Relaxed structures from a DFT study of Cl substituting for Si at the coincidence interface of B20 CoSi(001) with O-terminated α-quartz SiO2(0001)

They can include metastable forms and reference structures, such as a clean host or a free molecule. Learned potentials proposed many of the starting structures, and made any amorphous part.

A periodic cell (ClCo81O84Si115, net moment 21.3 μB), relaxed in r2SCAN with the first 53 atoms held:
281
Lattice="8.7644 0 0 -4.3822 17.5288 0 0.4487 0.4788 22.386" pbc="T T T"
Si 4.961 2.106 0.055
Si 5.24 7.024 0.192
Co 1.742 8.999 0.379
Si 0.798 11.449 0.407
Si 0.875 2.585 0.453
Si -3.545 15.672 0.505
Si 0.904 15.664 0.513
Co 1.72 0.313 0.612
Co 6.08 4.742 0.554
Co 1.71 4.808 0.555
Si 0.775 6.864 0.585
Co 6.117 9.206 0.722
Co 1.696 13.531 0.729
Co 6.09 0.322 0.773
Co -2.66 13.545 0.801
Si -0.496 4.602 1.247
Si 8.269 0.207 1.279
Si -0.508 8.976 1.32
Si 3.877 13.313 1.329
Si 3.868 0.141 1.441
Co 3.057 2.437 1.383
Si 3.843 4.599 1.356
Co -1.408 6.84 1.446
Co 3.075 6.915 1.446
Si 3.875 9.056 1.356
Co -1.292 11.284 1.366
Si -0.504 13.457 1.439
Co 7.423 2.461 1.516
Co 2.893 11.208 1.535
Co -1.381 15.606 1.588
Co 3.031 15.618 1.562
Si 5.923 9.866 20.24
Si 1.779 1.91 20.289
Si 1.935 6.838 20.293
Si 1.665 12.05 20.29
Si -2.712 14.77 20.303
Si 1.408 17.558 20.334
Si 5.902 5.007 20.362
O 5.599 11.293 20.96
O 2.257 5.487 21.055
O 2.32 0.68 21.152
O 5.605 1.396 21.216
O 0.958 2.953 21.24
O -2.026 13.551 21.185
O 5.63 6.295 21.336
O 5.339 15.816 21.296
O 1.158 16.252 21.252
O 1.503 8 21.426
O 6.083 8.739 21.401
O 1.635 10.843 21.438
O 1.351 13.187 21.415
O 6.093 3.86 21.544
Si -2.283 12.115 22.076
Co 0.808 1.569 2.693
Si 1.699 3.798 2.694
Si 6.028 3.772 2.687
Co 0.801 5.921 2.737
Co 5.165 5.912 2.721
Si 6.022 8.144 2.748
Si 1.687 8.168 2.709
Co 0.771 10.272 2.668
Co 5.177 1.577 2.75
Co 5.173 10.329 2.791
Si -2.74 12.508 2.771
Si 1.656 12.557 2.794
Co 0.788 14.71 2.85
Co 5.142 14.698 2.796
Si -2.729 16.946 2.778
Si 1.683 16.934 2.807
Si -1.347 5.958 3.541
Si -1.369 10.342 3.533
Si 3.03 1.589 3.553
Si 7.424 1.586 3.571
Co -0.429 3.715 3.644
Co 3.925 3.714 3.629
Si 3.041 5.969 3.563
Co -0.435 8.1 3.636
Si 3.034 10.337 3.585
Si -1.364 14.729 3.639
Si 3.031 14.735 3.631
Co 3.924 8.095 3.654
Co -0.452 12.462 3.665
Co 3.905 12.477 3.706
Co -0.438 16.875 3.707
Co 3.928 16.888 3.683
Co 1.712 0.282 4.922
Co 6.1 0.292 4.942
Co 1.733 4.634 4.887
Co 6.112 4.63 4.863
Co 1.721 9.042 4.896
Co 6.087 9.013 4.899
Co -2.676 13.41 4.929
Si 0.852 2.4 4.966
Si 5.216 2.416 4.967
Si 0.862 6.768 4.962
Si 5.224 6.756 4.969
Si 0.835 11.156 4.979
Si 5.238 11.164 4.987
Co 1.722 13.394 4.955
Si -3.556 15.559 5.008
Si 0.839 15.553 5.059
Si 3.82 0.208 5.838
Si 8.223 0.216 5.829
Co 2.979 2.432 5.839
Co 7.334 2.475 5.814
Si -0.522 4.609 5.76
Si 3.861 4.579 5.79
Co -1.394 6.82 5.79
Co 2.996 6.808 5.845
Si 3.849 8.946 5.795
Si -0.54 8.979 5.76
Co -1.388 11.209 5.828
Si -0.51 13.357 5.798
Si 3.849 13.372 5.827
Co -1.413 15.628 5.841
Co 2.938 11.235 5.87
Co 2.959 15.626 5.87
Co 0.766 1.534 7.105
Co 5.145 1.51 7.081
Co 0.821 5.897 7.102
Co 5.189 5.879 7.133
Si 6.055 8.158 7.101
Co 0.828 10.231 7.086
Co 5.128 10.286 7.103
Co 5.139 14.701 7.147
Si 1.675 3.741 7.156
Si 1.703 8.105 7.183
Si -2.736 12.524 7.173
Co 0.82 14.678 7.205
Si -2.765 16.908 7.228
Si 6.053 3.726 7.275
Si 1.625 16.942 7.313
Si 1.653 12.481 7.415
Si -1.403 14.627 7.801
Si 7.347 1.555 7.946
Co -0.451 3.778 7.941
Si 3.06 1.562 8.032
Co 3.885 3.693 7.997
Si 7.464 5.991 7.951
Co -0.448 8.117 7.951
Si 2.998 10.292 7.97
Si -1.256 10.412 8.002
Co 3.923 12.467 8
Co -0.557 12.561 7.998
Si 3.005 14.716 7.965
Si 3.075 5.893 8.052
Co 3.908 8.068 8.1
Co 3.841 16.95 8.074
Co -0.532 16.787 8.247
Co 6.147 9.089 9.174
Co 1.647 0.328 9.28
Co 1.651 4.603 9.279
Co 6.217 4.747 9.335
Si 5.421 6.904 9.279
Co -2.726 13.4 9.343
Si 0.836 6.793 9.418
Co 1.744 8.952 9.389
Si 0.736 2.41 9.488
Si 5.239 11.142 9.46
Co 0.678 11.182 9.509
Co 1.727 15.997 9.489
Co 5.641 0.732 9.587
Co 2.015 13.439 9.572
Si -2.419 15.682 9.708
Co -0.256 14.505 9.751
Co 7.226 2.647 9.858
Co 4.145 15.215 9.86
Si -0.501 9.172 10.02
Co 2.961 11.122 10.003
Co 3.045 2.543 10.136
Si 8.019 0.38 10.202
Si -0.464 4.716 10.215
Co -1.255 7.042 10.15
Si 4.024 9.094 10.177
Co 2.917 6.73 10.263
Si -1.062 12.349 10.395
Si -0.769 17.669 10.46
Si 4.093 12.987 10.566
Cl 4.797 5.484 11
Si 1.646 14.715 11.341
Si 5.758 2.103 11.384
Si 1.882 5.041 11.408
Si 1.627 10.069 11.453
O 4.08 8.214 11.626
O 3.924 17.692 11.831
O 4.287 2.737 11.926
O 0.207 4.938 11.93
O 7.245 6.904 12.012
O -1.32 12.085 12.011
O -1.049 17.127 12.02
O 0.173 14.868 12.091
O 0.149 9.964 12.235
O 4.355 12.864 12.195
O 2.621 14.783 12.647
O 6.512 1.828 12.825
O 2.548 4.479 12.783
O 2.489 9.796 12.839
Si -0.648 6.009 12.964
Si 3.634 8.7 13.124
Si -0.563 11.15 13.097
Si -0.441 16.038 13.061
Si 7.894 1.012 13.15
Si 3.675 3.437 13.287
Si 3.689 13.781 13.339
O 0.333 1.993 13.627
O 0.515 6.815 13.727
O 4.865 9.377 13.875
O 0.521 12.054 13.879
O 0.663 16.802 13.94
O 7.325 5.043 13.985
O 3.05 7.471 13.999
O 4.797 14.703 14.013
O 4.799 4.229 14.093
O -1.513 10.406 14.137
O -1.46 15.292 14.054
O 2.937 2.306 14.157
O 2.986 12.839 14.435
O 3.169 17.542 14.369
Si 1.463 2.053 14.795
Si 1.683 7.093 14.794
Si 6.059 9.662 14.904
Si -2.66 14.67 14.935
Si 6.128 4.564 14.951
Si 1.618 12.261 15.05
Si 1.783 17.093 15.065
O 1.499 0.625 15.523
O -2.383 13.161 15.474
O 6.553 8.268 15.557
O 6.561 3.224 15.733
O 1.927 5.774 15.674
O 1.228 8.319 15.738
O 1.154 3.244 15.838
O 1.969 10.858 15.75
O 2.099 15.73 15.861
O 5.636 0.743 16.042
O 5.786 5.754 15.986
O 5.557 10.675 16.056
O 1.044 13.316 16.139
O -2.953 15.581 16.219
Si 5.889 12.142 16.646
Si 1.463 4.591 16.674
Si 6.079 7.187 16.668
Si 1.476 9.62 16.651
Si -3.014 17.103 16.734
Si 6.003 2.132 16.797
Si 1.468 14.681 16.91
O 4.699 7.706 17.33
O 4.515 12.651 17.322
O 0.096 4.981 17.448
O 0.083 10.03 17.358
O 4.684 2.723 17.509
O 0.146 15.339 17.545
O 4.34 17.274 17.505
O 2.683 4.412 17.705
O 2.616 9.315 17.745
O -1.686 11.997 17.742
O -1.718 17.301 17.672
O 7.244 7.041 17.78
O 7.175 1.879 17.873
O 2.59 14.347 18.026
Si 3.806 8.475 18.429
Si -0.64 10.979 18.442
Si 3.781 3.582 18.541
Si -0.538 5.993 18.541
Si -0.678 16.374 18.484
Si 8.157 0.812 18.591
Si 3.77 13.377 18.555
O 0.694 1.562 19.136
O 0.349 17.438 19.129
O 4.732 9.53 19.231
O 0.467 11.856 19.232
O 4.75 4.633 19.325
O 0.658 6.777 19.272
O 4.897 14.197 19.345
O 3.2 7.41 19.46
O -1.432 10.012 19.47
O 3.058 12.268 19.515
O -1.503 15.44 19.501
O 3.056 2.623 19.585
O 7.312 5.175 19.605
O 2.914 17.577 19.728

A periodic cell (ClCo81O84Si115, net moment 24.3 μB), relaxed in r2SCAN with the first 53 atoms held:
281
Lattice="8.7644 0 0 -4.3822 17.5288 0 0.4487 0.4788 22.386" pbc="T T T"
Si 4.961 2.106 0.055
Si 5.24 7.024 0.192
Co 1.742 8.999 0.379
Si 0.798 11.449 0.407
Si 0.875 2.585 0.453
Si -3.545 15.672 0.505
Si 0.904 15.664 0.513
Co 1.72 0.313 0.612
Co 6.08 4.742 0.554
Co 1.71 4.808 0.555
Si 0.775 6.864 0.585
Co 6.117 9.206 0.722
Co 1.696 13.531 0.729
Co 6.09 0.322 0.773
Co -2.66 13.545 0.801
Si -0.496 4.602 1.247
Si 8.269 0.207 1.279
Si -0.508 8.976 1.32
Si 3.877 13.313 1.329
Si 3.868 0.141 1.441
Co 3.057 2.437 1.383
Si 3.843 4.599 1.356
Co -1.408 6.84 1.446
Co 3.075 6.915 1.446
Si 3.875 9.056 1.356
Co -1.292 11.284 1.366
Si -0.504 13.457 1.439
Co 7.423 2.461 1.516
Co 2.893 11.208 1.535
Co -1.381 15.606 1.588
Co 3.031 15.618 1.562
Si 5.923 9.866 20.24
Si 1.779 1.91 20.289
Si 1.935 6.838 20.293
Si 1.665 12.05 20.29
Si -2.712 14.77 20.303
Si 1.408 17.558 20.334
Si 5.902 5.007 20.362
O 5.599 11.293 20.96
O 2.257 5.487 21.055
O 2.32 0.68 21.152
O 5.605 1.396 21.216
O 0.958 2.953 21.24
O -2.026 13.551 21.185
O 5.63 6.295 21.336
O 5.339 15.816 21.296
O 1.158 16.252 21.252
O 1.503 8 21.426
O 6.083 8.739 21.401
O 1.635 10.843 21.438
O 1.351 13.187 21.415
O 6.093 3.86 21.544
Si -2.283 12.115 22.076
Co 0.816 1.573 2.688
Co 5.181 1.58 2.74
Si 1.699 3.805 2.688
Si 6.033 3.775 2.678
Co 0.807 5.939 2.731
Co 5.166 5.917 2.714
Si 6.024 8.147 2.742
Si 1.687 8.177 2.713
Co 0.77 10.28 2.674
Co 5.169 10.326 2.803
Si -2.743 12.501 2.77
Si 1.662 12.558 2.804
Co 5.149 14.689 2.808
Si 1.69 16.936 2.806
Si -2.72 16.952 2.774
Co 0.791 14.701 2.856
Si -1.342 5.961 3.53
Si -1.368 10.345 3.522
Si 3.039 1.595 3.551
Si 7.432 1.585 3.563
Co -0.426 3.72 3.63
Co 3.931 3.719 3.617
Si 3.04 5.978 3.553
Si 3.031 10.344 3.594
Si -1.358 14.736 3.639
Si 3.038 14.737 3.634
Co -0.448 8.111 3.653
Co 3.935 8.11 3.658
Co -0.457 12.448 3.698
Co 3.908 12.482 3.72
Co -0.428 16.878 3.703
Co 3.945 16.89 3.668
Co 1.728 0.29 4.915
Co 6.111 0.288 4.934
Si 5.226 2.407 4.947
Co 1.737 4.643 4.879
Co 6.12 4.634 4.851
Si 5.225 6.757 4.946
Co 6.115 9.042 4.911
Co 1.712 9.061 4.917
Co -2.646 13.392 4.935
Si 0.871 2.411 4.953
Si 0.861 6.778 4.956
Si 0.855 11.171 5.013
Si 5.237 11.174 4.998
Co 1.74 13.394 4.971
Si -3.536 15.57 4.997
Si 0.859 15.56 5.059
Si -0.51 4.609 5.745
Si 3.84 0.225 5.834
Si 8.248 0.235 5.8
Co 3.006 2.435 5.827
Co 7.355 2.474 5.78
Si 3.86 4.581 5.756
Co -1.405 6.826 5.782
Co 2.987 6.835 5.826
Si -0.528 8.979 5.791
Si 3.842 8.968 5.799
Si -0.49 13.379 5.81
Co -1.389 15.641 5.825
Co -1.406 11.247 5.888
Co 2.964 11.239 5.913
Si 3.864 13.367 5.86
Co 2.983 15.637 5.866
Co 5.184 1.517 7.074
Co 0.784 1.552 7.091
Si 1.68 3.739 7.125
Co 0.831 5.895 7.088
Co 5.183 5.878 7.075
Si 6.039 8.114 7.136
Co 0.797 10.271 7.123
Co 5.171 10.261 7.091
Co 5.147 14.733 7.111
Si 6.074 3.724 7.191
Si 1.693 8.143 7.194
Co 0.831 14.665 7.222
Si -2.722 16.948 7.221
Si -2.759 12.514 7.286
Si 1.652 16.958 7.298
Si 1.698 12.485 7.433
Si -1.379 14.692 7.793
Si 7.375 1.565 7.926
Co -0.435 3.776 7.943
Si 3.022 5.922 7.947
Si 7.455 5.966 7.941
Si 3.123 1.592 8.046
Co 3.923 3.706 7.955
Co -0.45 8.07 7.952
Si 3.052 14.777 7.96
Co 3.879 16.984 8.027
Co 3.89 8.074 8.075
Si 3.082 10.329 8.061
Si -1.332 10.36 8.052
Co 3.947 12.485 8.098
Co -0.539 12.557 8.077
Co -0.503 16.848 8.239
Co 6.15 4.682 9.238
Co 6.107 8.947 9.203
Co 1.678 0.427 9.283
Co 1.69 4.591 9.288
Si 5.302 6.761 9.343
Co -2.688 13.658 9.306
Co 1.781 8.965 9.444
Si 0.689 2.427 9.51
Si 0.815 6.79 9.455
Co 2.003 13.571 9.511
Co 1.755 16.079 9.475
Co 5.545 0.826 9.639
Co 0.408 11.137 9.578
Si -2.365 15.814 9.698
Co 7.187 2.656 9.844
Co -0.223 14.593 9.758
Si 4.023 4.677 9.926
Co 4.169 15.4 9.872
Si -0.506 9.006 10.005
Co 2.648 11.331 10.015
Co -1.327 6.915 10.136
Si 7.853 0.339 10.2
Co 3.017 2.491 10.233
Si -0.511 4.703 10.191
Co 2.931 6.606 10.242
Si 3.872 8.762 10.22
Si 4.168 13.107 10.374
Si -1.212 12.509 10.471
Si -0.783 17.69 10.531
Cl 5.229 10.291 10.914
Si 1.659 14.776 11.331
Si 5.75 2.175 11.426
Si 1.86 5.042 11.437
Si 1.53 10.024 11.477
O 3.94 7.858 11.668
O 3.879 17.73 11.818
O 0.19 4.916 11.928
O 4.297 2.824 11.992
O 7.069 6.733 12.01
O 4.278 12.815 12.011
O -1.367 12.177 12.081
O 0.195 14.884 12.107
O -1.085 17.111 12.077
O 0.129 9.996 12.36
O 2.654 14.789 12.621
O 2.524 4.526 12.83
O 2.534 9.701 12.753
O 6.51 1.877 12.856
Si -0.72 5.953 12.957
Si 3.577 8.531 13.132
Si -0.627 11.195 13.144
Si -0.442 16.023 13.097
Si 7.882 1.033 13.156
Si 3.69 13.699 13.228
Si 3.655 3.495 13.351
O 0.342 1.99 13.63
O 0.406 6.844 13.697
O 4.828 9.185 13.876
O 4.857 14.549 13.902
O 7.351 4.966 14.027
O 0.428 12.092 13.967
O 0.664 16.798 13.961
O 4.775 4.293 14.15
O 2.943 7.391 14.068
O -1.643 10.435 14.109
O -1.436 15.252 14.096
O 2.926 2.348 14.203
O 2.97 12.748 14.309
O 3.162 17.555 14.371
Si 1.454 2.021 14.815
Si 1.55 7.044 14.814
Si 5.992 9.62 14.894
Si -2.668 14.603 14.911
Si 6.133 4.549 14.99
Si 1.63 12.226 15.037
Si 1.79 17.082 15.079
O 1.513 0.564 15.479
O -2.38 13.113 15.489
O 1.763 5.692 15.645
O 6.574 8.278 15.587
O 6.533 3.189 15.746
O 1.96 10.788 15.685
O 1.141 8.263 15.784
O 1.112 3.146 15.919
O 2.124 15.714 15.859
O 5.833 5.748 16.024
O 5.458 10.643 16.028
O 5.636 0.71 16.077
O 1.16 13.275 16.176
O -3.054 15.535 16.16
Si 1.465 9.588 16.64
Si 5.851 12.093 16.638
Si 1.412 4.526 16.702
Si 6.106 7.189 16.692
Si -3.029 17.051 16.699
Si 5.992 2.106 16.822
Si 1.509 14.67 16.923
O 4.489 12.639 17.312
O 4.72 7.69 17.35
O 0.1 10.039 17.371
O 4.673 2.7 17.526
O 0.07 4.911 17.512
O 0.168 15.304 17.546
O 4.344 17.273 17.492
O -1.716 17.221 17.618
O 2.689 4.414 17.679
O 2.629 9.293 17.711
O -1.727 11.932 17.736
O 7.273 7.043 17.799
O 7.174 1.872 17.889
O 2.618 14.381 18.063
Si 3.813 8.472 18.428
Si 3.777 3.587 18.538
Si -0.643 10.969 18.452
Si -0.666 16.345 18.473
Si 8.163 0.8 18.59
Si -0.533 5.98 18.563
Si 3.776 13.373 18.559
O 0.703 1.548 19.134
O 0.345 17.425 19.123
O 4.734 9.538 19.225
O 0.452 11.866 19.24
O 4.756 4.638 19.314
O 0.671 6.774 19.264
O 4.915 14.177 19.341
O 3.202 7.419 19.467
O -1.422 9.998 19.486
O 3.055 12.261 19.51
O -1.497 15.431 19.501
O 3.046 2.64 19.588
O 7.32 5.181 19.635
O 2.915 17.568 19.726

A slab (ClCo81O84Si115, net moment 17.3 μB), relaxed in r2SCAN with the first 53 atoms held:
281
Lattice="8.7644 0 0 -4.3822 17.5288 0 0 0 35.24" pbc="T T F"
Si 1.779 1.91 15.223
Si 1.935 6.838 15.227
Si 5.923 9.866 15.174
Si 1.665 12.05 15.224
Si -2.712 14.77 15.237
Si 5.79 0.029 15.268
Si 5.902 5.007 15.296
O 5.599 11.293 15.894
O 2.257 5.487 15.989
O 2.32 0.68 16.086
O -2.026 13.551 16.119
O 5.605 1.396 16.151
O 0.958 2.953 16.174
O -3.425 15.816 16.23
O 1.158 16.252 16.186
O 5.63 6.295 16.271
O 6.083 8.739 16.335
O 1.351 13.187 16.349
O 1.503 8 16.36
O 1.635 10.843 16.373
O 6.093 3.86 16.478
Si -2.283 12.115 17.011
Si 5.41 2.585 17.376
Si 5.689 7.503 17.513
Co 2.191 9.478 17.699
Si 1.246 11.928 17.727
Si 1.324 3.064 17.773
Si 1.353 16.142 17.834
Si -3.097 16.15 17.826
Co 2.169 0.791 17.932
Co 6.529 5.221 17.875
Co 2.159 5.287 17.875
Si 1.224 7.343 17.906
Co -2.199 9.685 18.043
Co 2.145 14.01 18.05
Co 6.538 0.801 18.093
Co -2.212 14.024 18.121
Si -0.047 0.686 18.599
Si -0.047 5.081 18.567
Si -0.059 9.455 18.641
Si 4.325 13.792 18.649
Co 3.506 2.916 18.703
Si 4.292 5.077 18.677
Si 4.324 9.534 18.676
Co -0.844 11.763 18.687
Si 4.316 0.619 18.761
Co 7.871 2.94 18.836
Co -0.959 7.318 18.767
Co 3.523 7.393 18.766
Si -0.055 13.936 18.759
Co 3.342 11.687 18.855
Co -0.933 16.084 18.909
Co 3.48 16.097 18.883
O 3.846 3.495 6.538
O -0.757 5.77 6.502
O 3.688 8.12 6.612
O -0.444 11.121 6.56
O -0.391 16.178 6.608
O 7.129 1.285 6.725
O 3.471 12.954 6.71
O 6.383 2.272 7.754
O 1.08 4.444 7.757
O 1.138 9.523 7.785
O 2.354 15.03 7.895
O 2.38 5.024 8.036
Si -0.189 5.531 7.994
O 1.038 14.419 8.019
Si 3.526 3.782 8.101
Si 3.523 8.79 8.072
O 2.445 10.085 8.077
Si -0.081 10.65 8.06
Si 3.442 13.762 8.105
Si -0.116 15.639 8.1
Si 7.635 1.366 8.264
O 4.829 14.461 8.54
O 0.284 1.998 8.621
O 4.853 9.467 8.68
O 0.423 6.811 8.759
O -1.328 9.94 8.792
O -1.361 14.914 8.825
O 2.882 2.53 8.907
O 4.749 4.414 8.941
O 7.406 4.908 8.922
O 2.998 7.631 9.074
O 0.456 11.795 9.058
O 0.416 16.818 9.072
O 7.341 0.173 9.297
O 2.976 12.817 9.332
Si 6.135 9.56 9.648
Si -2.729 14.595 9.6
Si 1.5 2.197 9.671
Si 6.11 4.524 9.797
Si 1.608 7.197 9.773
Si 1.656 12.222 10.036
Si 1.652 17.113 10.054
O 6.427 8.148 10.385
O -2.519 13.222 10.431
O 1.639 0.839 10.511
O 6.429 3.105 10.526
O 1.102 8.461 10.645
O 1.168 3.408 10.689
O -3.099 15.754 10.662
O 1.892 5.974 10.789
O 5.813 10.653 10.803
O 2.116 15.767 10.814
O 2.127 10.935 10.897
O 5.867 5.637 10.953
O 5.539 0.688 11.13
O 1.071 13.333 11.068
Si -2.838 12.088 11.517
Si -2.987 17.122 11.492
Si 1.47 4.673 11.628
Si 6.084 7.112 11.561
Si 1.509 9.65 11.633
Si 5.983 2.118 11.73
Si 1.545 14.665 11.841
O 4.734 7.595 12.314
O 4.552 12.428 12.31
O 0.132 10.053 12.37
O 4.404 17.283 12.361
O 4.733 2.751 12.517
O 0.101 4.935 12.454
O -1.697 17.078 12.462
O 2.691 4.414 12.649
O -1.657 12.008 12.64
O 0.274 15.275 12.615
O 7.241 1.905 12.729
O -1.482 7.051 12.666
O 2.619 9.183 12.702
O 2.722 14.293 12.89
Si 8.181 0.797 13.449
Si 3.84 8.401 13.373
Si -0.637 11.012 13.386
Si -0.65 16.325 13.413
Si 3.779 3.597 13.492
Si -0.538 6.009 13.468
Si 3.832 13.284 13.465
O 0.702 1.519 14.086
O 0.283 17.455 14.11
O 0.656 6.791 14.221
O 4.749 9.493 14.164
O 0.44 11.906 14.206
O 4.72 4.654 14.304
O 4.941 14.137 14.267
O -1.428 10.051 14.432
O 3.054 2.634 14.542
O 3.243 7.378 14.458
O 3.067 12.247 14.476
O -1.493 15.45 14.475
O 7.266 0.055 14.584
O 7.303 5.211 14.552
Co 1.252 2.033 20.023
Si 6.476 4.248 20.006
Si 2.146 4.278 20.016
Co 5.62 6.396 20.032
Si 2.137 8.649 20.031
Co 1.223 10.748 19.997
Co 5.62 2.049 20.084
Co 1.254 6.409 20.054
Si 6.481 8.628 20.068
Co 5.624 10.805 20.121
Si -2.288 12.989 20.098
Si 2.11 13.035 20.117
Co -3.168 15.181 20.12
Si -2.28 17.413 20.115
Si 2.13 17.413 20.125
Co 1.238 15.189 20.17
Si 3.476 2.074 20.884
Si 7.874 2.07 20.9
Co 4.372 4.194 20.945
Si -0.892 6.439 20.858
Si 3.491 6.448 20.874
Si -0.911 10.832 20.864
Si 3.486 10.824 20.917
Si 3.489 15.204 20.948
Co 0.024 4.19 20.962
Co 0.006 8.586 20.975
Co 4.386 8.583 20.978
Co 0.01 12.944 21.003
Co 4.359 12.95 21.037
Si -0.917 15.203 20.968
Co 0.009 17.351 21.042
Co 4.375 17.356 21.032
Co 2.179 5.117 22.215
Co 6.565 5.114 22.178
Co -2.2 9.502 22.229
Co 2.178 9.519 22.22
Co 2.164 0.761 22.25
Co 6.57 0.759 22.268
Si 1.309 2.885 22.3
Si 5.666 2.889 22.285
Si 1.31 7.249 22.271
Si 5.695 7.249 22.272
Si 1.287 11.628 22.324
Si 5.702 11.645 22.335
Co -2.217 13.878 22.271
Co 2.192 13.881 22.283
Si -3.094 16.02 22.341
Si 1.296 16.031 22.372
Co 7.79 2.947 23.14
Si -0.072 5.086 23.08
Si 4.31 5.071 23.087
Co -0.939 7.318 23.13
Co 3.448 7.301 23.124
Si 4.323 9.448 23.122
Si -0.082 9.464 23.122
Si -0.075 13.842 23.134
Si -0.074 0.695 23.165
Si 4.271 0.691 23.173
Co 3.439 2.929 23.169
Co -0.932 11.679 23.189
Co 3.416 11.701 23.197
Si 4.323 13.831 23.175
Co -0.975 16.107 23.184
Co 3.423 16.078 23.207
Co 5.602 2.011 24.408
Co 1.253 6.375 24.407
Co 5.631 6.381 24.402
Co 1.287 10.71 24.443
Co 1.239 2.02 24.45
Si 2.128 4.242 24.5
Si 6.506 4.263 24.498
Si 2.156 8.586 24.467
Si 6.536 8.622 24.509
Co 5.639 10.755 24.457
Co 1.296 15.13 24.471
Co -3.154 15.157 24.491
Si -2.237 12.999 24.57
Si 2.142 12.959 24.643
Si -2.29 17.384 24.619
Si 2.101 17.388 24.604
Si -0.93 15.157 25.203
Si 3.469 2.075 25.345
Si 7.876 2.116 25.291
Co -0.001 4.237 25.3
Co 4.371 4.22 25.323
Si 3.519 6.436 25.304
Si -0.863 6.468 25.313
Co 0.019 8.574 25.326
Co 4.413 8.552 25.322
Co -0.033 13.042 25.323
Si 3.513 10.805 25.369
Si -0.782 10.873 25.437
Co 4.41 12.941 25.398
Si 3.524 15.121 25.412
Co 4.305 17.392 25.369
Co -0.036 17.354 25.459
Co 6.486 1.014 26.636
Co 2.136 5.162 26.598
Co 6.555 5.19 26.565
Co 2.242 9.396 26.58
Co -2.166 9.533 26.595
Co 2.135 0.805 26.71
Si 1.307 7.263 26.777
Co 2.16 13.73 26.846
Co -2.204 13.926 26.772
Co 2.198 16.286 26.793
Si 1.252 2.99 26.909
Si 5.704 7.311 26.925
Co 1.144 11.486 26.867
Si 5.739 11.62 26.925
Si 5.629 3.096 27.012
Co 0.212 15.163 27.093
Co -3.919 16.04 27.334
Si -0.119 0.878 27.438
Co 7.846 3.063 27.425
Si -1.638 16.293 27.384
Si 4.368 0.903 27.503
Co 3.432 3.021 27.47
Si -0.073 5.171 27.539
Si 4.303 5.159 27.5
Co 3.5 7.322 27.462
Co -0.854 7.392 27.472
Si -0.025 9.507 27.515
Si 4.395 9.45 27.516
Co 3.494 11.57 27.494
Si -0.264 13.036 27.61
Si 4.428 13.643 27.625
Si 2.875 15.213 28.611
Si 1.997 10.369 28.756
Cl -0.396 6.316 29.475
